Relaxed structures from a DFT study of interstitial H in amorphous In-Ga-Zn oxide (In:Ga:Zn = 5:1:6)

They can include metastable forms and reference structures, such as a clean host or a free molecule. Learned potentials proposed many of the starting structures, and made any amorphous part.

A periodic cell (Ga6HIn30O90Zn36, charge +1), relaxed in r2SCAN:
163
Lattice="12.7451 0 0 0 12.7451 0 0 0 12.7451" pbc="T T T"
O 6.247 1.544 0.015
In 6.148 6.559 0
O 10.436 6.22 0.113
O 8.939 12.454 0.093
O 6.795 4.476 0.177
Ga 2.939 5.144 0.21
O 1.137 11.526 0.265
O 3.705 3.477 0.543
O 9.433 8.871 0.451
O 4.764 11.037 0.505
O 4.135 6.447 0.624
Zn 8.607 3.957 0.823
Zn 11.394 9.334 0.84
O 1.159 1.647 0.939
O 1.34 5.699 1.024
Zn 2.962 11.665 1.074
Zn 12.434 2.911 1.171
Zn 8.968 10.84 1.23
Zn 12.473 12.635 1.173
O 10.969 11.158 1.326
In 5.794 3.049 1.416
O 2.583 9.469 1.525
In 9.315 1.169 1.68
In 9.149 6.944 1.653
O 7.124 7.066 1.773
Zn 3.268 7.613 1.846
In 5.599 9.632 1.948
O 11.361 1.317 2.136
In 2.637 2.302 2.198
O 7.763 2.528 2.197
O 9.15 4.922 2.373
O 7.66 10.025 2.438
O 12.222 8.779 2.53
O 2.96 12.683 2.785
O 4.63 2.136 2.862
O 12.227 3.905 2.893
O 2.827 4.269 3.029
O 4.785 8.071 3.136
O 0.388 11.497 3.131
O 9.053 12.347 3.132
In 1.082 5.414 3.233
In 1.315 9.493 3.176
O 5.904 4.648 3.352
O 2.017 7.351 3.377
In 11.023 11.454 3.441
Zn 6.191 6.675 3.452
Zn 10.64 4.96 3.637
O 9.679 7.514 3.581
O 5.283 10.986 3.594
In 4.838 0.297 3.709
Zn 7.3 11.417 3.843
In 7.837 3.789 3.873
Ga 1.511 12.702 3.924
O 1.29 1.818 3.952
Ga 11.39 8.107 4.002
Zn 8.437 9.01 4.009
In 11.776 2.148 4.139
O 12.017 6.273 4.137
Ga 4.231 4.378 4.225
O 6.817 0.454 4.527
O 9.642 2.506 4.46
O 10.354 9.824 4.547
Zn 9.072 0.704 4.796
O 11.172 0.18 4.931
O 7.245 7.548 4.9
In 3.473 7.818 4.882
O 2.446 9.78 4.919
O 9.218 4.956 5.124
O 4.29 5.938 5.314
Zn 4.317 10.573 5.295
O 1.508 4.956 5.46
Zn 8.876 6.744 5.544
O 7.662 10.234 5.491
O 3.88 3.182 5.621
O 12.386 8.435 5.631
O 1.399 12.364 5.704
In 1.756 2.873 5.844
O 4.309 12.54 5.785
O 7.107 3.013 5.868
O 12.445 2.614 6.112
In 0.124 6.398 6.108
Zn 9.065 3.376 6.237
Zn 6.591 8.64 6.332
O 4.667 8.957 6.319
Zn 12.335 12.506 6.384
In 6.285 0.791 6.479
O 1.978 7.443 6.574
In 10.762 9.515 6.602
O 8.602 0.347 6.697
Zn 5.57 3.644 6.758
In 1.354 9.482 6.849
O 9.817 7.707 6.911
Ga 8.123 11.258 6.916
Ga 2.799 12.503 6.892
In 3.055 5.666 7.074
O 12.383 10.652 7.249
O 2.27 1.427 7.567
O 11.794 5.453 7.584
Zn 11.757 3.508 7.659
O 2.759 10.856 7.713
O 6.532 11.729 7.69
O 5.252 1.847 7.876
O 9.791 2.938 7.905
O 9.546 10.704 7.894
O 4.627 4.628 8.075
O 11.891 0.375 8.164
In 9.911 0.868 8.265
O 1.927 4.249 8.259
O 6.533 8.598 8.347
Zn 4.479 8.758 8.302
O 8.365 5.691 8.52
In 10.319 6.454 8.549
In 3.45 2.815 8.702
Zn 0.765 1.288 8.949
O 3.542 7.108 8.86
O 0.932 9.033 9.118
Zn 12.383 11.407 9.103
Zn 8.672 3.912 9.237
O 12.289 2.827 9.425
In 7.138 7.019 9.515
Zn 5.956 1.565 9.61
In 6.359 10.87 9.551
Zn 9.578 9.935 9.682
Zn 2.443 10.553 9.685
Zn 4.207 5.473 9.827
O 10.443 8.083 9.866
O 4.49 10.078 9.855
O 1.288 12.178 9.862
O 7.493 2.74 10.149
In 0.947 4.208 10.235
In 1.942 7.434 10.161
O 9.704 0.864 10.303
O 2.02 2.269 10.423
O 4.732 2.953 10.399
O 10.196 4.539 10.37
Zn 12.19 8.937 10.409
O 0.228 6.245 10.452
O 11.197 10.716 10.493
O 7.967 10.202 10.626
O 6.346 12.712 10.595
O 5.848 5.839 10.682
Zn 6.296 3.936 11.114
O 2.686 5.313 11.084
In 11.04 2.565 11.164
H 9.975 4.998 11.199
O 2.565 9.097 11.313
O 7.926 7.254 11.431
In 7.975 1.159 11.577
Zn 9.842 7.561 11.616
Zn 10.572 12.2 11.605
In 1.349 0.498 11.718
Zn 3.578 2.286 11.771
Zn 4.369 9.61 11.816
O 11.973 0.77 11.959
O 12.424 3.892 12.185
Zn 7.674 9.113 12.152
O 3.385 0.448 12.315
O 12.533 8.413 12.296
Zn 5.268 12.681 12.325
In 12.47 6.082 12.509
O 9.439 2.506 12.631
O 5.854 8.723 12.701
Zn 1.336 9.598 12.726

A periodic cell (Ga6HIn30O90Zn36, charge +1), relaxed in HSE06:
163
Lattice="12.7451 0 0 0 12.7451 0 0 0 12.7451" pbc="T T T"
O 6.266 1.539 0.023
In 6.135 6.552 0.003
O 10.463 6.235 0.12
O 8.947 12.462 0.09
O 6.771 4.464 0.191
Ga 2.94 5.139 0.22
O 1.145 11.531 0.263
O 9.426 8.864 0.438
O 4.761 11.037 0.5
O 3.703 3.473 0.558
O 4.134 6.439 0.635
Zn 8.583 3.94 0.835
Zn 11.382 9.317 0.851
O 1.177 1.643 0.951
O 1.341 5.698 1.032
Zn 2.965 11.685 1.077
Zn 12.452 2.902 1.188
Zn 8.977 10.843 1.224
Zn 12.471 12.631 1.169
O 10.968 11.15 1.346
In 5.795 3.025 1.419
O 2.573 9.462 1.528
In 9.154 6.933 1.642
In 9.32 1.166 1.685
O 7.139 7.043 1.748
Zn 3.27 7.614 1.854
In 5.593 9.652 1.945
O 11.358 1.308 2.151
In 2.641 2.305 2.21
O 7.762 2.524 2.214
O 9.152 4.922 2.365
O 7.648 10.045 2.423
O 12.245 8.765 2.526
O 4.63 2.113 2.845
O 2.963 12.68 2.803
O 12.238 3.896 2.91
O 2.816 4.262 3.045
O 4.784 8.09 3.13
O 0.387 11.49 3.141
O 9.052 12.365 3.144
In 1.083 5.415 3.235
In 1.319 9.492 3.173
O 5.899 4.654 3.378
Zn 6.193 6.687 3.425
O 2.023 7.343 3.388
In 11.023 11.475 3.44
Zn 10.642 4.942 3.629
O 9.689 7.533 3.55
O 5.28 11.004 3.584
In 4.83 0.302 3.731
Zn 7.295 11.429 3.844
In 7.829 3.787 3.877
Ga 1.505 12.703 3.92
O 1.29 1.816 3.956
Ga 11.401 8.103 3.988
Zn 8.439 9.03 3.986
O 12.018 6.268 4.132
In 11.777 2.147 4.15
Ga 4.221 4.399 4.234
O 9.654 2.514 4.469
O 10.37 9.834 4.523
O 6.8 0.454 4.554
Zn 9.079 0.717 4.811
O 11.183 0.184 4.93
O 7.248 7.568 4.864
In 3.468 7.817 4.885
O 2.433 9.766 4.916
O 9.203 4.956 5.106
O 4.264 5.944 5.33
Zn 4.306 10.569 5.278
O 1.507 4.958 5.474
Zn 8.878 6.753 5.471
O 7.67 10.249 5.486
O 3.867 3.185 5.609
O 12.38 8.426 5.62
O 1.405 12.379 5.7
In 1.754 2.876 5.829
O 4.308 12.532 5.795
O 7.106 3.021 5.862
O 12.454 2.642 6.109
In 0.129 6.404 6.092
Zn 9.047 3.388 6.238
Zn 6.59 8.633 6.314
O 4.664 8.957 6.304
Zn 12.342 12.497 6.382
In 6.283 0.77 6.497
O 1.968 7.445 6.58
In 10.767 9.524 6.563
O 8.623 0.346 6.72
Zn 5.551 3.627 6.748
O 9.806 7.727 6.847
In 1.354 9.478 6.848
Ga 8.14 11.26 6.914
Ga 2.794 12.507 6.892
In 3.039 5.664 7.084
O 12.386 10.64 7.23
O 2.276 1.434 7.566
O 11.789 5.493 7.575
Zn 11.774 3.54 7.67
O 2.738 10.861 7.707
O 6.558 11.726 7.701
O 5.257 1.838 7.874
O 9.8 2.962 7.9
O 9.548 10.657 7.868
O 4.607 4.619 8.071
O 11.886 0.375 8.155
In 9.929 0.913 8.269
O 1.932 4.258 8.286
O 6.526 8.516 8.32
Zn 4.505 8.732 8.3
In 10.298 6.513 8.47
O 8.397 5.696 8.562
In 3.444 2.816 8.701
O 3.52 7.103 8.864
Zn 0.762 1.294 8.951
O 0.918 9.035 9.122
Zn 12.382 11.405 9.088
Zn 8.713 3.913 9.275
O 12.293 2.838 9.436
In 7.131 6.992 9.524
Zn 5.967 1.59 9.615
In 6.351 10.908 9.565
Zn 9.565 9.929 9.667
Zn 2.439 10.555 9.675
Zn 4.192 5.472 9.827
O 4.51 10.076 9.844
O 10.436 8.069 9.852
O 1.278 12.181 9.867
O 7.494 2.754 10.167
In 1.931 7.449 10.151
O 9.704 0.89 10.298
In 0.957 4.202 10.253
O 2.012 2.263 10.427
O 4.717 2.944 10.394
Zn 12.17 8.942 10.416
O 10.196 4.474 10.45
O 0.262 6.24 10.479
O 11.179 10.723 10.471
O 7.938 10.167 10.596
O 6.359 12.73 10.599
O 5.835 5.835 10.687
Zn 6.276 3.931 11.126
O 2.691 5.287 11.101
In 11.059 2.567 11.192
H 9.99 4.954 11.264
O 2.57 9.099 11.296
O 7.914 7.233 11.428
In 7.987 1.174 11.586
Zn 9.829 7.53 11.601
Zn 10.571 12.218 11.58
In 1.354 0.49 11.719
Zn 3.555 2.301 11.775
Zn 4.374 9.606 11.81
O 11.984 0.772 11.959
Zn 7.664 9.088 12.139
O 12.444 3.89 12.2
O 3.384 0.452 12.304
O 12.536 8.427 12.293
Zn 5.266 12.692 12.325
In 12.485 6.079 12.513
O 9.446 2.491 12.658
O 5.847 8.716 12.714
Zn 1.348 9.599 12.719

A periodic cell (Ga6In30O90Zn36), relaxed in r2SCAN:
162
Lattice="12.7451 0 0 0 12.7451 0 0 0 12.7451" pbc="T T T"
O 6.214 1.587 0.008
O 6.809 4.509 0.174
Ga 2.976 5.143 0.182
O 9.01 12.528 0.178
O 10.559 6.293 0.297
O 1.167 11.532 0.269
O 3.773 3.5 0.526
O 4.808 11.014 0.506
O 4.146 6.487 0.556
O 9.387 8.934 0.596
O 1.289 1.755 0.816
Zn 11.341 9.232 0.783
Zn 8.615 4.006 0.852
O 1.389 5.681 1.013
Zn 12.503 2.895 1.12
Zn 3.001 11.634 1.07
Zn 12.419 12.529 1.093
Zn 8.986 10.866 1.253
O 11.009 11.093 1.334
In 5.798 3.095 1.441
O 2.596 9.465 1.517
In 9.152 7.02 1.655
O 7.115 7.083 1.742
In 9.399 1.267 1.844
Zn 3.302 7.619 1.829
In 5.68 9.599 1.923
O 11.51 1.259 2.063
In 2.667 2.305 2.202
O 7.728 2.559 2.155
O 9.122 4.974 2.413
O 12.236 8.738 2.498
O 7.671 10.057 2.492
O 12.282 3.886 2.842
O 2.973 12.668 2.773
O 4.642 2.125 2.869
O 2.871 4.276 3.008
O 4.814 8.054 3.121
In 1.112 5.399 3.207
In 1.323 9.458 3.168
O 0.413 11.44 3.164
O 9.092 12.337 3.182
O 5.941 4.617 3.374
Zn 6.225 6.635 3.424
O 2.05 7.332 3.363
In 11.047 11.421 3.441
Zn 10.671 4.901 3.573
O 9.689 7.514 3.609
O 5.299 10.985 3.58
In 4.844 0.288 3.717
O 1.331 1.796 3.94
In 7.918 3.689 3.924
Zn 7.327 11.459 3.866
Ga 1.529 12.67 3.918
O 9.704 2.374 3.96
Ga 11.415 8.086 3.979
Zn 8.458 9.036 4.024
In 11.846 2.12 4.078
O 12.023 6.238 4.103
Ga 4.257 4.363 4.223
O 6.811 0.491 4.551
O 10.38 9.806 4.565
O 11.223 0.175 4.921
Zn 9.19 0.747 4.865
O 7.272 7.514 4.871
In 3.503 7.796 4.874
O 2.467 9.752 4.915
O 9.267 4.854 5.167
O 4.301 5.91 5.328
Zn 4.342 10.542 5.262
O 1.53 4.926 5.427
Zn 8.945 6.707 5.41
O 7.659 10.227 5.501
O 3.872 3.14 5.594
O 12.427 8.409 5.596
O 1.415 12.355 5.705
O 4.325 12.503 5.803
In 1.754 2.853 5.865
O 7.104 3.065 5.911
O 12.445 2.571 6.081
In 0.143 6.37 6.064
Zn 6.619 8.586 6.311
O 4.696 8.938 6.308
Zn 12.344 12.477 6.396
In 6.296 0.706 6.516
O 1.993 7.418 6.561
In 10.793 9.434 6.611
O 8.654 0.3 6.701
Zn 5.484 3.564 6.743
Zn 8.569 4.021 6.774
In 1.372 9.456 6.85
O 9.872 7.595 6.857
Ga 8.18 11.204 6.94
Ga 2.806 12.473 6.9
In 3.05 5.645 7.074
O 12.395 10.623 7.236
O 11.867 5.399 7.531
O 2.271 1.398 7.577
Zn 11.691 3.473 7.595
O 2.767 10.829 7.724
O 6.599 11.693 7.734
O 5.27 1.799 7.894
O 9.742 2.986 7.909
O 9.555 10.554 7.908
O 4.602 4.585 8.082
O 11.866 0.34 8.173
O 1.918 4.206 8.228
In 9.909 0.945 8.277
O 8.285 5.474 8.268
O 6.572 8.476 8.304
Zn 4.539 8.748 8.299
In 10.338 6.329 8.497
In 3.434 2.774 8.736
O 3.556 7.106 8.851
Zn 0.73 1.267 8.954
O 0.904 9.025 9.125
Zn 12.367 11.343 9.115
O 12.236 2.828 9.411
In 7.145 6.846 9.393
Zn 8.823 3.895 9.494
Zn 6.003 1.558 9.633
In 6.427 10.88 9.618
Zn 9.601 9.743 9.698
Zn 2.451 10.547 9.691
Zn 4.187 5.455 9.816
O 4.556 10.072 9.827
O 1.277 12.162 9.848
O 10.418 7.928 9.878
O 7.519 2.746 10.213
In 0.917 4.218 10.197
O 10.208 4.955 10.238
In 1.963 7.468 10.151
O 9.705 0.902 10.325
O 2 2.265 10.407
O 4.731 2.895 10.407
Zn 12.115 8.804 10.421
O 0.272 6.269 10.451
O 11.184 10.66 10.501
O 5.843 5.785 10.641
O 8.037 10.204 10.646
O 6.414 12.721 10.634
O 2.689 5.277 11.063
In 11.06 2.572 11.195
Zn 6.257 3.894 11.158
Zn 9.789 6.54 11.314
O 7.958 7.142 11.324
O 2.618 9.139 11.288
Zn 10.553 12.182 11.569
In 1.369 0.485 11.705
In 8.008 1.191 11.681
Zn 3.567 2.262 11.801
Zn 4.447 9.596 11.79
O 11.992 0.746 11.925
O 12.429 3.918 12.142
Zn 7.885 8.981 12.093
O 3.416 0.394 12.251
O 12.611 8.404 12.295
Zn 5.302 12.678 12.343
In 12.527 6.119 12.516
O 5.967 8.733 12.629
O 9.491 2.574 12.662
In 6.17 6.576 12.689
Zn 1.361 9.605 12.71

A periodic cell (Ga6In30O90Zn36), relaxed in HSE06:
162
Lattice="12.7451 0 0 0 12.7451 0 0 0 12.7451" pbc="T T T"
O 6.239 1.589 0.017
O 6.79 4.501 0.183
Ga 2.977 5.138 0.19
O 9.016 12.542 0.177
O 10.582 6.343 0.288
O 1.172 11.542 0.274
O 3.78 3.5 0.541
O 4.809 11.017 0.5
O 4.145 6.48 0.562
O 9.374 8.939 0.597
O 1.307 1.771 0.815
Zn 11.33 9.218 0.802
Zn 8.599 3.998 0.852
O 1.385 5.671 1.018
Zn 12.517 2.898 1.131
Zn 3.006 11.65 1.075
Zn 12.402 12.521 1.089
Zn 8.989 10.871 1.254
In 5.803 3.083 1.446
O 11.004 11.088 1.365
O 2.59 9.462 1.52
In 9.161 7.016 1.649
O 7.135 7.054 1.72
Zn 3.312 7.622 1.836
In 9.402 1.269 1.855
In 5.673 9.622 1.924
O 11.505 1.261 2.067
In 2.672 2.306 2.207
O 7.735 2.564 2.167
O 9.14 4.976 2.394
O 12.256 8.73 2.504
O 7.657 10.072 2.489
O 4.642 2.093 2.841
O 2.972 12.659 2.793
O 12.295 3.881 2.858
O 2.859 4.263 3.023
O 4.819 8.073 3.119
In 1.117 5.399 3.211
In 1.328 9.457 3.164
O 0.406 11.429 3.183
O 9.087 12.352 3.195
O 5.93 4.619 3.375
Zn 6.235 6.645 3.402
O 2.06 7.323 3.369
In 11.042 11.43 3.454
Zn 10.679 4.897 3.569
O 9.706 7.528 3.588
O 5.293 11.001 3.575
In 4.833 0.29 3.736
O 1.327 1.79 3.932
In 7.923 3.704 3.921
Zn 7.321 11.465 3.874
Ga 1.517 12.668 3.914
O 9.71 2.379 3.964
Ga 11.428 8.082 3.975
Zn 8.46 9.044 4.014
In 11.844 2.12 4.08
O 12.039 6.237 4.1
Ga 4.252 4.379 4.225
O 6.783 0.484 4.59
O 10.392 9.809 4.564
O 11.227 0.182 4.917
Zn 9.191 0.761 4.88
O 7.288 7.517 4.851
In 3.496 7.788 4.878
O 2.452 9.734 4.914
O 9.277 4.862 5.146
Zn 4.326 10.529 5.246
O 4.278 5.911 5.338
O 1.532 4.924 5.444
Zn 8.961 6.715 5.392
O 7.662 10.234 5.5
O 3.863 3.134 5.574
O 12.425 8.396 5.596
O 1.413 12.374 5.702
In 1.756 2.848 5.836
O 4.311 12.486 5.814
O 7.11 3.121 5.885
O 12.458 2.589 6.07
In 0.144 6.367 6.059
Zn 6.613 8.568 6.295
O 4.69 8.931 6.295
Zn 12.342 12.466 6.392
In 6.258 0.642 6.541
O 1.985 7.414 6.569
In 10.8 9.42 6.597
O 8.669 0.293 6.723
Zn 5.476 3.544 6.728
Zn 8.578 4.035 6.758
O 9.887 7.589 6.848
In 1.367 9.445 6.849
Ga 8.198 11.2 6.936
Ga 2.789 12.473 6.902
In 3.034 5.636 7.08
O 12.395 10.609 7.221
O 11.863 5.42 7.525
O 2.28 1.406 7.575
Zn 11.711 3.492 7.599
O 2.74 10.832 7.721
O 6.62 11.67 7.747
O 5.287 1.792 7.889
O 9.752 2.993 7.896
O 9.56 10.518 7.885
O 4.581 4.569 8.072
O 11.863 0.344 8.165
In 9.924 0.971 8.275
O 1.921 4.218 8.264
O 8.29 5.476 8.265
O 6.561 8.39 8.276
Zn 4.564 8.717 8.302
In 10.334 6.335 8.49
In 3.426 2.777 8.736
O 3.534 7.099 8.858
Zn 0.73 1.272 8.96
O 0.89 9.03 9.127
Zn 12.369 11.344 9.101
O 12.235 2.837 9.427
In 7.141 6.811 9.398
Zn 8.837 3.897 9.48
Zn 6.019 1.585 9.637
In 6.421 10.913 9.64
Zn 9.59 9.742 9.684
Zn 2.444 10.549 9.684
Zn 4.17 5.452 9.814
O 4.579 10.067 9.82
O 10.418 7.93 9.864
O 1.27 12.166 9.859
In 1.95 7.487 10.135
O 7.527 2.764 10.23
In 0.923 4.214 10.217
O 10.204 4.981 10.222
O 9.708 0.929 10.316
O 1.991 2.257 10.409
O 4.718 2.884 10.4
Zn 12.098 8.819 10.433
O 0.305 6.268 10.48
O 11.168 10.673 10.48
O 5.829 5.781 10.644
O 8.01 10.169 10.624
O 6.427 12.741 10.637
O 2.693 5.236 11.081
In 11.079 2.561 11.213
Zn 6.239 3.891 11.166
Zn 9.793 6.553 11.307
O 7.946 7.12 11.318
O 2.62 9.14 11.271
Zn 10.548 12.199 11.547
In 1.375 0.481 11.713
In 8.02 1.211 11.69
Zn 3.544 2.281 11.804
Zn 4.451 9.591 11.786
O 12.001 0.742 11.926
O 12.421 3.921 12.146
Zn 7.87 8.956 12.087
O 3.416 0.405 12.251
O 12.612 8.423 12.298
Zn 5.301 12.697 12.345
In 12.539 6.125 12.523
O 9.502 2.574 12.665
In 6.16 6.567 12.692
O 5.955 8.722 12.651
Zn 1.373 9.611 12.705

A periodic cell (Ga6HIn30O90Zn36, charge +1), relaxed in r2SCAN:
163
Lattice="12.7451 0 0 0 12.7451 0 0 0 12.7451" pbc="T T T"
O 6.8 4.504 0.142
O 6.316 1.392 0.222
Ga 2.969 5.187 0.164
O 9.031 12.527 0.183
O 10.548 6.275 0.301
O 1.18 11.538 0.276
O 3.807 3.563 0.518
O 4.777 10.99 0.518
O 4.162 6.505 0.561
O 9.389 8.927 0.614
O 1.359 1.831 0.76
Zn 8.604 3.985 0.83
Zn 11.339 9.219 0.79
O 1.388 5.699 1.008
H 6.747 1.276 1.088
Zn 12.538 2.906 1.103
Zn 2.993 11.617 1.108
Zn 12.428 12.504 1.107
Zn 8.994 10.866 1.273
O 11.017 11.086 1.333
O 2.581 9.464 1.53
In 5.71 3.387 1.56
O 7.11 7.045 1.74
In 9.147 7.006 1.66
In 9.453 1.284 1.84
Zn 3.306 7.628 1.841
In 5.68 9.606 1.932
O 11.565 1.266 2.049
O 7.649 2.533 2.127
In 2.672 2.294 2.229
O 9.103 4.934 2.406
O 12.229 8.737 2.507
O 7.671 10.053 2.503
O 4.667 2.096 2.794
O 12.292 3.886 2.829
O 2.971 12.677 2.787
O 2.893 4.284 3.003
O 4.814 8.067 3.136
In 1.115 5.399 3.201
In 1.314 9.449 3.184
O 0.417 11.441 3.169
O 9.102 12.336 3.155
O 5.908 4.643 3.392
Zn 6.233 6.675 3.442
O 2.059 7.326 3.375
In 11.053 11.402 3.446
Zn 10.67 4.896 3.554
O 9.683 7.495 3.612
O 5.298 10.997 3.578
In 4.847 0.299 3.725
O 9.704 2.352 3.897
In 7.929 3.654 3.921
Zn 7.327 11.46 3.87
Ga 1.531 12.667 3.937
O 1.345 1.798 3.955
Ga 11.409 8.07 3.981
Zn 8.463 9.035 4.037
In 11.867 2.124 4.069
O 12.022 6.225 4.098
Ga 4.214 4.414 4.277
O 6.82 0.5 4.54
O 10.367 9.797 4.569
Zn 9.205 0.732 4.844
O 11.233 0.179 4.906
O 7.279 7.519 4.892
In 3.499 7.81 4.891
O 2.465 9.759 4.923
O 9.265 4.832 5.157
Zn 4.344 10.553 5.26
O 1.551 4.929 5.423
O 4.314 5.936 5.374
Zn 8.948 6.688 5.413
O 7.653 10.243 5.507
O 3.877 3.142 5.599
O 12.42 8.399 5.591
O 1.425 12.359 5.722
O 4.338 12.513 5.812
In 1.753 2.859 5.899
O 7.096 3.069 5.904
O 12.436 2.588 6.073
In 0.147 6.363 6.059
Zn 6.623 8.609 6.319
O 4.701 8.956 6.312
Zn 12.346 12.461 6.384
In 6.311 0.727 6.508
O 1.988 7.424 6.568
In 10.789 9.419 6.615
O 8.673 0.308 6.68
Zn 5.48 3.575 6.755
Zn 8.558 4.029 6.776
O 9.862 7.583 6.865
In 1.371 9.461 6.856
Ga 8.189 11.219 6.941
Ga 2.821 12.478 6.914
In 3.046 5.661 7.103
O 12.39 10.616 7.227
O 11.877 5.401 7.538
O 2.289 1.404 7.594
Zn 11.68 3.48 7.59
O 2.777 10.828 7.733
O 6.629 11.74 7.762
O 5.283 1.815 7.896
O 9.728 2.988 7.913
O 9.56 10.555 7.907
O 4.6 4.582 8.116
O 11.889 0.335 8.16
In 9.94 0.946 8.245
O 1.921 4.198 8.22
O 8.277 5.466 8.28
O 6.578 8.527 8.323
Zn 4.527 8.789 8.298
In 10.344 6.323 8.505
In 3.447 2.779 8.773
O 3.551 7.139 8.847
Zn 0.736 1.27 8.95
O 0.892 9.044 9.129
Zn 12.381 11.335 9.106
O 12.237 2.827 9.399
In 7.162 6.876 9.378
Zn 8.817 3.883 9.502
Zn 6.014 1.545 9.616
In 6.448 10.861 9.612
Zn 9.608 9.751 9.696
Zn 2.455 10.558 9.701
Zn 4.183 5.511 9.816
O 4.564 10.098 9.845
O 10.408 7.927 9.883
O 1.283 12.169 9.852
In 1.946 7.487 10.144
In 0.904 4.233 10.179
O 10.2 4.947 10.246
O 9.753 0.887 10.298
O 7.519 2.727 10.26
O 1.998 2.287 10.412
O 0.263 6.277 10.445
Zn 12.106 8.802 10.427
O 4.753 2.831 10.468
O 11.198 10.658 10.497
O 5.85 5.812 10.626
O 8.063 10.246 10.665
O 6.424 12.733 10.662
O 2.687 5.295 11.048
Zn 6.238 3.934 11.108
In 11.077 2.573 11.191
Zn 9.784 6.538 11.318
O 7.959 7.161 11.319
O 2.616 9.141 11.29
In 8.079 1.131 11.614
Zn 10.601 12.165 11.581
In 1.379 0.478 11.706
Zn 3.489 2.304 11.84
Zn 4.444 9.572 11.795
O 12.007 0.754 11.938
O 12.429 3.929 12.131
Zn 7.908 9 12.095
O 3.435 0.419 12.253
O 12.61 8.403 12.299
Zn 5.253 12.582 12.26
In 12.519 6.124 12.514
O 5.989 8.753 12.633
O 9.485 2.549 12.657
In 6.18 6.608 12.666
Zn 1.36 9.601 12.717

A periodic cell (Ga6HIn30O90Zn36, charge +1), relaxed in HSE06:
163
Lattice="12.7451 0 0 0 12.7451 0 0 0 12.7451" pbc="T T T"
O 6.353 1.397 0.224
O 6.776 4.497 0.157
Ga 2.967 5.184 0.172
O 9.043 12.535 0.177
O 10.572 6.329 0.294
O 1.187 11.548 0.279
O 3.81 3.566 0.533
O 4.78 10.992 0.514
O 4.16 6.5 0.566
O 9.373 8.93 0.616
O 1.373 1.843 0.762
Zn 8.579 3.968 0.833
Zn 11.328 9.202 0.808
O 1.382 5.691 1.014
H 6.78 1.338 1.094
Zn 12.549 2.908 1.115
Zn 2.997 11.626 1.115
Zn 12.412 12.495 1.099
Zn 8.998 10.87 1.275
O 11.015 11.078 1.364
O 2.576 9.463 1.534
In 5.696 3.404 1.587
O 7.127 7.012 1.719
In 9.153 6.999 1.653
In 9.458 1.28 1.849
Zn 3.315 7.632 1.849
In 5.674 9.627 1.934
O 11.56 1.265 2.053
O 7.645 2.537 2.138
In 2.674 2.292 2.234
O 9.118 4.932 2.387
O 12.248 8.727 2.512
O 7.658 10.064 2.5
O 4.664 2.067 2.766
O 12.302 3.88 2.846
O 2.971 12.672 2.806
O 2.877 4.27 3.017
O 4.818 8.087 3.133
In 1.117 5.399 3.204
In 1.318 9.446 3.18
O 0.412 11.428 3.188
O 9.098 12.346 3.163
O 5.887 4.647 3.392
Zn 6.238 6.688 3.421
O 2.068 7.318 3.381
Zn 10.678 4.894 3.549
In 11.05 11.408 3.457
O 9.7 7.504 3.59
O 5.292 11.014 3.573
In 4.839 0.304 3.74
O 1.338 1.792 3.945
O 9.706 2.35 3.892
In 7.94 3.663 3.918
Zn 7.32 11.462 3.879
Ga 1.52 12.665 3.932
Ga 11.421 8.064 3.976
Zn 8.467 9.041 4.027
In 11.864 2.121 4.069
O 12.038 6.223 4.096
Ga 4.199 4.429 4.284
O 6.796 0.493 4.579
O 10.378 9.798 4.566
O 11.235 0.183 4.902
Zn 9.205 0.739 4.855
O 7.294 7.523 4.869
In 3.49 7.805 4.897
O 2.45 9.743 4.922
O 9.277 4.837 5.136
Zn 4.327 10.543 5.245
O 1.551 4.926 5.439
O 4.288 5.938 5.384
Zn 8.963 6.694 5.394
O 7.654 10.249 5.509
O 3.863 3.136 5.582
O 12.417 8.385 5.591
O 1.423 12.38 5.717
O 4.325 12.499 5.82
In 1.752 2.853 5.871
O 7.101 3.122 5.875
O 12.446 2.6 6.062
In 0.147 6.36 6.055
Zn 6.618 8.589 6.304
O 4.694 8.949 6.3
Zn 12.345 12.453 6.38
In 6.275 0.665 6.532
O 1.978 7.42 6.576
In 10.796 9.403 6.6
O 8.689 0.299 6.7
Zn 5.471 3.554 6.738
Zn 8.565 4.04 6.762
O 9.876 7.576 6.854
In 1.368 9.451 6.856
Ga 8.207 11.213 6.939
Ga 2.804 12.48 6.914
In 3.027 5.653 7.109
O 12.391 10.603 7.21
O 11.871 5.421 7.53
O 2.296 1.414 7.589
Zn 11.7 3.496 7.594
O 2.751 10.834 7.728
O 6.651 11.719 7.776
O 5.3 1.807 7.89
O 9.738 2.994 7.9
O 9.565 10.518 7.883
O 4.579 4.566 8.102
O 11.886 0.339 8.153
In 9.954 0.971 8.243
O 1.92 4.213 8.256
O 8.281 5.466 8.275
O 6.567 8.439 8.294
Zn 4.559 8.752 8.302
In 10.338 6.328 8.496
In 3.436 2.784 8.77
O 3.53 7.128 8.854
Zn 0.738 1.274 8.958
O 0.883 9.049 9.129
Zn 12.386 11.335 9.091
O 12.237 2.835 9.417
In 7.158 6.84 9.384
Zn 8.832 3.885 9.488
Zn 6.026 1.578 9.623
In 6.438 10.905 9.639
Zn 9.598 9.748 9.681
Zn 2.45 10.559 9.691
Zn 4.168 5.5 9.814
O 4.586 10.091 9.838
O 10.409 7.927 9.867
O 1.279 12.175 9.863
In 1.936 7.503 10.13
In 0.911 4.229 10.201
O 10.197 4.971 10.23
O 9.755 0.915 10.289
O 7.528 2.744 10.279
O 1.993 2.279 10.413
Zn 12.092 8.813 10.436
O 4.739 2.836 10.454
O 0.296 6.277 10.473
O 11.186 10.668 10.475
O 5.835 5.807 10.629
O 8.035 10.212 10.642
O 6.431 0.011 10.672
Zn 6.224 3.932 11.122
O 2.691 5.256 11.067
In 11.098 2.56 11.21
Zn 9.789 6.55 11.31
O 7.947 7.139 11.313
O 2.619 9.143 11.274
In 8.095 1.147 11.621
Zn 10.599 12.179 11.555
In 1.391 0.476 11.714
Zn 3.48 2.32 11.84
Zn 4.448 9.571 11.791
O 12.02 0.747 11.937
O 12.422 3.933 12.136
Zn 7.894 8.977 12.087
O 3.44 0.432 12.256
O 12.612 8.42 12.301
Zn 5.262 12.611 12.292
In 12.53 6.132 12.519
O 9.498 2.545 12.665
In 6.17 6.602 12.667
O 5.977 8.742 12.654
Zn 1.371 9.607 12.711
